Relaxed structures from a DFT study of an adlayer of N(CH3)3 on Al/Sc-terminated Al3Sc(111)

They can include metastable forms and reference structures, such as a clean host or a free molecule. Learned potentials proposed many of the starting structures, and made any amorphous part.

A slab (Al48C9H27N3Sc16), relaxed in rev-vdW-DF2 with the first 32 atoms held:
103
Lattice="11.5808 0 0 -5.7904 10.0292 0 0 0 25" pbc="T T F"
Sc 0 0 6
Al 2.895 0 6
Sc 5.79 0 6
Al 8.686 0 6
Al -1.448 2.507 6
Al 1.448 2.507 6
Al 4.343 2.507 6
Al 7.238 2.507 6
Sc -2.895 5.015 6
Al 0 5.015 6
Sc 2.895 5.015 6
Al 5.79 5.015 6
Al -4.343 7.522 6
Al -1.448 7.522 6
Al 1.448 7.522 6
Al 4.343 7.522 6
Al 1.448 0.836 8.364
Al 4.343 0.836 8.364
Al 7.238 0.836 8.364
Al 10.133 0.836 8.364
Sc 0 3.343 8.364
Al 2.895 3.343 8.364
Sc 5.79 3.343 8.364
Al 8.686 3.343 8.364
Al -1.448 5.85 8.364
Al 1.448 5.85 8.364
Al 4.343 5.85 8.364
Al 7.238 5.85 8.364
Sc -2.895 8.358 8.364
Al 0 8.358 8.364
Sc 2.895 8.358 8.364
Al 5.79 8.358 8.364
Sc 2.893 1.674 10.68
Sc 8.675 1.669 10.678
Sc -0.003 6.697 10.691
Sc 5.787 6.687 10.674
Al -0.005 1.695 10.812
Al 5.788 1.709 10.754
Al -1.45 4.179 10.798
Al 1.429 4.173 10.806
Al 4.348 4.178 10.791
Al 7.222 4.175 10.8
Al -2.897 6.703 10.809
Al 2.891 6.699 10.802
Al -4.344 9.194 10.79
Al -1.489 9.171 10.766
Al 1.485 9.171 10.769
Al 4.331 9.192 10.804
Sc 0.003 10.023 13.046
Al -1.454 2.53 13.146
Al -0.018 4.996 13.135
Al 5.773 4.987 13.144
Al 4.33 7.535 13.144
Al -4.337 7.558 13.134
Al 1.435 2.519 13.164
Al 4.378 2.494 13.152
Al 7.212 2.482 13.17
Al -1.445 7.541 13.24
Al 1.457 7.552 13.22
Al -2.87 10.01 13.158
Al 2.873 10.019 13.219
Sc 0.006 0.015 13.31
Sc 2.898 5.005 13.304
Sc 8.663 5.018 13.316
N 0.094 0.121 15.898
N 2.953 4.894 15.889
N 8.513 5.003 15.897
H 2.101 0.778 16.014
H 0.165 2.22 16.011
H 2.841 2.79 16.006
H 8.113 2.928 16.046
H 4.492 3.445 16.011
H -1.252 3.951 16.05
H 6.674 3.97 16.002
H 0.946 4.285 16.019
H 4.816 5.864 16.03
H 6.941 6.406 15.99
H -3.898 9.046 16.015
H 10.108 1.519 16.084
H -1.105 5.726 16.117
H 1.198 6.048 16.083
H 3.393 6.938 16.093
H -3.001 7.097 16.091
H 5.45 8.101 16.072
H 4.026 9.172 16.106
C -0.433 1.393 16.415
C 3.471 3.606 16.383
C 7.695 3.882 16.397
C -1.708 4.868 16.441
C 1.592 5.077 16.416
C 3.796 5.973 16.423
C 7.945 6.26 16.409
C 5.066 9.057 16.445
C -4.316 9.988 16.39
H -0.393 1.413 17.525
H 3.475 3.588 17.494
H 7.667 3.888 17.507
H 1.59 5.038 17.526
H 3.822 5.941 17.534
H 7.886 6.241 17.519
H -4.296 9.988 17.501
H -1.728 4.828 17.552
H 5.095 9.061 17.556

A slab (Al48C9H27N3Sc16), relaxed in rev-vdW-DF2 with the first 32 atoms held:
103
Lattice="11.5808 0 0 -5.7904 10.0292 0 0 0 25" pbc="T T F"
Sc 0 0 6
Al 2.895 0 6
Sc 5.79 0 6
Al 8.686 0 6
Al -1.448 2.507 6
Al 1.448 2.507 6
Al 4.343 2.507 6
Al 7.238 2.507 6
Sc -2.895 5.015 6
Al 0 5.015 6
Sc 2.895 5.015 6
Al 5.79 5.015 6
Al -4.343 7.522 6
Al -1.448 7.522 6
Al 1.448 7.522 6
Al 4.343 7.522 6
Al 1.448 0.836 8.364
Al 4.343 0.836 8.364
Al 7.238 0.836 8.364
Al 10.133 0.836 8.364
Sc 0 3.343 8.364
Al 2.895 3.343 8.364
Sc 5.79 3.343 8.364
Al 8.686 3.343 8.364
Al -1.448 5.85 8.364
Al 1.448 5.85 8.364
Al 4.343 5.85 8.364
Al 7.238 5.85 8.364
Sc -2.895 8.358 8.364
Al 0 8.358 8.364
Sc 2.895 8.358 8.364
Al 5.79 8.358 8.364
Sc 2.893 1.673 10.681
Sc 8.675 1.668 10.678
Sc -0.003 6.696 10.691
Sc 5.787 6.686 10.674
Al -0.006 1.694 10.813
Al 5.787 1.708 10.754
Al -1.45 4.178 10.8
Al 1.428 4.173 10.807
Al 4.347 4.177 10.791
Al 7.221 4.174 10.801
Al -2.897 6.702 10.81
Al 2.891 6.698 10.802
Al -4.345 9.194 10.791
Al -1.489 9.17 10.766
Al 1.485 9.17 10.769
Al 4.33 9.191 10.804
Sc 0.002 10.022 13.047
Al -1.456 2.527 13.147
Al -0.019 4.995 13.138
Al 5.772 4.986 13.143
Al 4.329 7.532 13.146
Al -4.339 7.555 13.135
Al 1.432 2.517 13.164
Al 4.379 2.493 13.15
Al 7.212 2.48 13.172
Al -1.445 7.539 13.242
Al 1.457 7.551 13.22
Al -2.871 10.009 13.161
Al 2.872 10.018 13.217
Sc 0.004 0.013 13.313
Sc 2.897 5.003 13.304
Sc 8.662 5.017 13.319
N 0.087 0.11 15.901
N 2.952 4.877 15.891
N 8.509 5.003 15.902
H 2.103 0.737 16.02
H 0.183 2.209 16.02
H 2.776 2.779 16.001
H 4.447 3.381 16.006
H 6.643 4.02 16.004
H 0.929 4.324 16.023
H 4.841 5.797 16.029
H 6.978 6.453 15.996
H -3.923 9.01 16.019
H 10.116 1.526 16.088
H 8.053 2.94 16.054
H -1.285 3.903 16.051
H -1.09 5.673 16.125
H 1.23 6.079 16.091
H 3.447 6.907 16.103
H -2.944 7.095 16.098
H 5.419 8.095 16.073
H 4.007 9.181 16.105
C -0.426 1.387 16.42
C 3.433 3.573 16.38
C 7.66 3.906 16.401
C -1.716 4.83 16.446
C 1.597 5.097 16.42
C 3.827 5.93 16.427
C -3.603 6.276 16.415
C 5.044 9.055 16.446
C -4.327 9.957 16.395
H -0.388 1.404 17.531
H 3.437 3.551 17.491
H 7.629 3.914 17.511
H 1.597 5.056 17.531
H 3.855 5.893 17.538
H 7.918 6.258 17.524
H -4.308 9.955 17.506
H -1.738 4.788 17.556
H 5.071 9.058 17.557

A slab (Al48C12H36N4Sc16), relaxed in rev-vdW-DF2 with the first 32 atoms held:
116
Lattice="11.5808 0 0 -5.7904 10.0292 0 0 0 25" pbc="T T F"
Sc 0 0 6
Al 2.895 0 6
Sc 5.79 0 6
Al 8.686 0 6
Al -1.448 2.507 6
Al 1.448 2.507 6
Al 4.343 2.507 6
Al 7.238 2.507 6
Sc -2.895 5.015 6
Al 0 5.015 6
Sc 2.895 5.015 6
Al 5.79 5.015 6
Al -4.343 7.522 6
Al -1.448 7.522 6
Al 1.448 7.522 6
Al 4.343 7.522 6
Al 1.448 0.836 8.364
Al 4.343 0.836 8.364
Al 7.238 0.836 8.364
Al 10.133 0.836 8.364
Sc 0 3.343 8.364
Al 2.895 3.343 8.364
Sc 5.79 3.343 8.364
Al 8.686 3.343 8.364
Al -1.448 5.85 8.364
Al 1.448 5.85 8.364
Al 4.343 5.85 8.364
Al 7.238 5.85 8.364
Sc -2.895 8.358 8.364
Al 0 8.358 8.364
Sc 2.895 8.358 8.364
Al 5.79 8.358 8.364
Sc 2.886 1.674 10.67
Sc 8.677 1.674 10.669
Sc -0.009 6.689 10.669
Sc 5.782 6.689 10.669
Al -0.007 1.692 10.8
Al 5.783 1.692 10.8
Al -1.445 4.175 10.794
Al 1.424 4.172 10.801
Al 4.345 4.175 10.794
Al 7.214 4.172 10.801
Al -2.903 6.707 10.8
Al 2.888 6.706 10.8
Al -4.341 9.19 10.794
Al -1.471 9.186 10.801
Al 1.45 9.19 10.794
Al 4.319 9.187 10.801
Al -1.452 2.535 13.144
Al 4.338 2.535 13.144
Al -0.015 4.999 13.148
Al 5.776 4.999 13.147
Al -4.348 7.55 13.144
Al 1.443 7.55 13.144
Al -2.91 10.014 13.148
Al 2.88 10.014 13.148
Al 1.425 2.506 13.16
Al 7.216 2.505 13.159
Al -1.47 7.52 13.16
Al 4.321 7.52 13.159
Sc 5.774 0.004 13.293
Sc 11.565 0.004 13.292
Sc 2.879 5.018 13.292
Sc 8.67 5.018 13.292
N 5.733 0.012 15.922
N 11.523 0.012 15.921
N 2.839 5.029 15.921
N 8.627 5.026 15.92
H 3.975 1.158 16.034
H 9.762 1.154 16.031
H -0.313 2.098 16.046
H 5.482 2.099 16.046
H 1.159 3.767 16.048
H 6.944 3.769 16.043
H 1.078 6.17 16.032
H 6.869 6.172 16.031
H -3.205 7.113 16.045
H 2.583 7.115 16.043
H -1.74 8.784 16.047
H 4.053 8.779 16.045
H 1.806 0.968 16.082
H 7.599 0.963 16.083
H 2.729 2.936 16.083
H 8.511 2.934 16.079
H -1.024 4.202 16.083
H 4.77 4.209 16.083
H -1.087 5.977 16.083
H 4.703 5.984 16.078
H -0.173 7.949 16.082
H 5.623 7.949 16.08
H -3.917 9.222 16.083
H 1.872 9.217 16.083
C 5.002 1.186 16.42
C 10.788 1.184 16.419
C 2.184 3.819 16.437
C 7.968 3.817 16.434
C 4.209 5.078 16.449
C 2.104 6.201 16.418
C 7.895 6.2 16.418
C -0.716 8.833 16.437
C 5.077 8.831 16.435
C 1.312 0.061 16.45
C 7.103 0.057 16.451
C -1.584 5.071 16.45
H 4.983 1.2 17.532
H 10.769 1.197 17.531
H 2.162 3.823 17.549
H 7.945 3.82 17.546
H 2.086 6.216 17.53
H 7.876 6.214 17.53
H -0.738 8.836 17.549
H 5.055 8.834 17.547
H 1.309 0.062 17.562
H 7.101 0.058 17.563
H -1.587 5.071 17.562
H 4.207 5.081 17.561

A slab (Al48C12H36N4Sc16), relaxed in rev-vdW-DF2 with the first 32 atoms held:
116
Lattice="11.5808 0 0 -5.7904 10.0292 0 0 0 25" pbc="T T F"
Sc 0 0 6
Al 2.895 0 6
Sc 5.79 0 6
Al 8.686 0 6
Al -1.448 2.507 6
Al 1.448 2.507 6
Al 4.343 2.507 6
Al 7.238 2.507 6
Sc -2.895 5.015 6
Al 0 5.015 6
Sc 2.895 5.015 6
Al 5.79 5.015 6
Al -4.343 7.522 6
Al -1.448 7.522 6
Al 1.448 7.522 6
Al 4.343 7.522 6
Al 1.448 0.836 8.364
Al 4.343 0.836 8.364
Al 7.238 0.836 8.364
Al 10.133 0.836 8.364
Sc 0 3.343 8.364
Al 2.895 3.343 8.364
Sc 5.79 3.343 8.364
Al 8.686 3.343 8.364
Al -1.448 5.85 8.364
Al 1.448 5.85 8.364
Al 4.343 5.85 8.364
Al 7.238 5.85 8.364
Sc -2.895 8.358 8.364
Al 0 8.358 8.364
Sc 2.895 8.358 8.364
Al 5.79 8.358 8.364
Sc 2.889 1.675 10.67
Sc 8.68 1.674 10.662
Sc -0.004 6.69 10.67
Sc 5.785 6.688 10.671
Al -0.004 1.697 10.805
Al 5.788 1.685 10.798
Al -1.449 4.177 10.79
Al 1.428 4.171 10.801
Al 4.35 4.175 10.795
Al 7.213 4.169 10.805
Al -2.9 6.705 10.8
Al 2.89 6.707 10.802
Al -4.337 9.192 10.793
Al -1.466 9.186 10.8
Al 1.459 9.186 10.8
Al 4.328 9.191 10.797
Al -1.46 2.536 13.145
Al 4.359 2.513 13.136
Al -0.027 4.996 13.133
Al 4.337 7.541 13.148
Al -4.346 7.559 13.141
Al -2.886 10.014 13.145
Al 2.903 10.023 13.145
Al 1.439 2.524 13.17
Al 7.227 2.491 13.158
Al 5.767 4.996 13.157
Al -1.468 7.51 13.157
Al 1.463 7.531 13.158
Sc 0.007 0.023 13.294
Sc 2.89 5.017 13.295
Sc 8.656 5.017 13.295
Sc 0.007 10.011 13.296
N 0.097 0.18 15.919
N 2.883 5.019 15.907
N 8.465 5.029 15.918
N 0.088 9.853 15.92
H 2.077 0.889 16.006
H 0.12 2.279 16.007
H 2.787 2.925 16.047
H 6.635 4.001 16.011
H 0.886 4.384 16.035
H 1.115 6.148 16.037
H 6.865 6.393 15.993
H -3.099 7.127 16.046
H 3.331 7.065 16.048
H -0.289 7.785 16.017
H 1.895 8.785 16.011
H 7.861 0.526 16.06
H 4.272 1.161 16.115
H 10.079 1.548 16.057
H 5.881 1.916 16.093
H 8.078 2.962 16.073
H 4.429 3.608 16.05
H -1.307 3.979 16.103
H -1.154 5.75 16.116
H 4.743 5.984 16.058
H 5.533 8.15 16.125
H -1.734 8.815 16.063
H -3.882 9.151 16.057
H 4.074 9.166 16.1
C 1.476 0.065 16.413
C -0.466 1.444 16.412
C 3.407 3.749 16.422
C 7.651 3.914 16.419
C 1.517 5.198 16.413
C 3.716 6.11 16.425
C 7.877 6.285 16.404
C -0.702 8.719 16.419
C 1.464 9.711 16.415
C 5.306 1.061 16.465
C -1.761 4.907 16.469
C 5.103 9.098 16.471
H 1.504 0.094 17.524
H -0.448 1.478 17.524
H 3.408 3.741 17.534
H 7.609 3.923 17.53
H 1.502 5.2 17.525
H 3.715 6.118 17.538
H 7.834 6.299 17.515
H -0.69 8.685 17.53
H 1.483 9.678 17.527
H 5.324 1.054 17.578
H -1.78 4.901 17.581
H 5.103 9.123 17.583

A slab (Al48C12H36N4Sc16), relaxed in rev-vdW-DF2 with the first 32 atoms held:
116
Lattice="11.5808 0 0 -5.7904 10.0292 0 0 0 25" pbc="T T F"
Sc 0 0 6
Al 2.895 0 6
Sc 5.79 0 6
Al 8.686 0 6
Al -1.448 2.507 6
Al 1.448 2.507 6
Al 4.343 2.507 6
Al 7.238 2.507 6
Sc -2.895 5.015 6
Al 0 5.015 6
Sc 2.895 5.015 6
Al 5.79 5.015 6
Al -4.343 7.522 6
Al -1.448 7.522 6
Al 1.448 7.522 6
Al 4.343 7.522 6
Al 1.448 0.836 8.364
Al 4.343 0.836 8.364
Al 7.238 0.836 8.364
Al 10.133 0.836 8.364
Sc 0 3.343 8.364
Al 2.895 3.343 8.364
Sc 5.79 3.343 8.364
Al 8.686 3.343 8.364
Al -1.448 5.85 8.364
Al 1.448 5.85 8.364
Al 4.343 5.85 8.364
Al 7.238 5.85 8.364
Sc -2.895 8.358 8.364
Al 0 8.358 8.364
Sc 2.895 8.358 8.364
Al 5.79 8.358 8.364
Sc 2.889 1.676 10.669
Sc 8.681 1.672 10.67
Sc -0.006 6.69 10.669
Sc 5.786 6.687 10.67
Al -0.003 1.696 10.802
Al 5.787 1.684 10.796
Al -1.447 4.18 10.788
Al 1.428 4.169 10.803
Al 4.354 4.171 10.798
Al 7.216 4.172 10.803
Al -2.899 6.71 10.803
Al 2.892 6.699 10.796
Al -4.343 9.195 10.788
Al -1.467 9.184 10.803
Al 1.459 9.186 10.798
Al 4.321 9.187 10.803
Al 4.368 2.493 13.137
Al -1.456 2.556 13.133
Al -0.011 5.001 13.14
Al 1.473 7.508 13.137
Al -4.351 7.57 13.133
Al -2.906 10.016 13.14
Al 1.437 2.513 13.173
Al 7.228 2.511 13.153
Al 5.778 4.997 13.161
Al -1.458 7.527 13.173
Al 4.333 7.525 13.153
Al 2.883 10.012 13.161
Sc 11.563 0.024 13.294
Sc 2.903 4.994 13.295
Sc 8.668 5.039 13.294
Sc 0.008 10.008 13.295
N 11.462 0.197 15.914
N 2.998 4.825 15.917
N 8.567 5.211 15.914
N 0.103 9.839 15.917
H 9.726 1.381 15.986
H -0.328 2.29 15.981
H 3.213 2.733 15.992
H 4.737 3.646 15.992
H 6.831 6.396 15.985
H -3.223 7.304 15.98
H 0.318 7.748 15.992
H 1.842 8.661 15.992
H 3.982 0.661 16.112
H 7.601 1.021 16.071
H 1.762 1.118 16.061
H 6.054 1.896 16.112
H 8.399 3.127 16.122
H 1.119 3.898 16.054
H 6.855 4.005 16.059
H -1.105 4.355 16.109
H 1.087 5.676 16.112
H 4.706 6.035 16.071
H -1.133 6.133 16.061
H 3.159 6.911 16.112
H 5.504 8.141 16.122
H -1.776 8.913 16.054
H 3.96 9.02 16.059
H -4 9.37 16.109
C 1.248 0.23 16.45
C 10.752 1.397 16.376
C 3.712 3.629 16.384
C 1.631 4.785 16.45
C 7.857 6.411 16.376
C 0.817 8.644 16.384
C -1.264 9.8 16.45
C 6.573 0.994 16.456
C 7.878 4.032 16.454
C -1.648 5.245 16.45
C 3.678 6.009 16.456
C 4.983 9.047 16.454
H 10.729 1.44 17.487
H 3.735 3.59 17.495
H 7.834 6.455 17.487
H 0.84 8.605 17.495
H 1.239 0.26 17.562
H 6.59 0.973 17.568
H 7.85 4.061 17.566
H 1.637 4.75 17.561
H -1.656 5.274 17.562
H 3.695 5.987 17.568
H 4.955 9.076 17.566
H -1.258 9.764 17.561
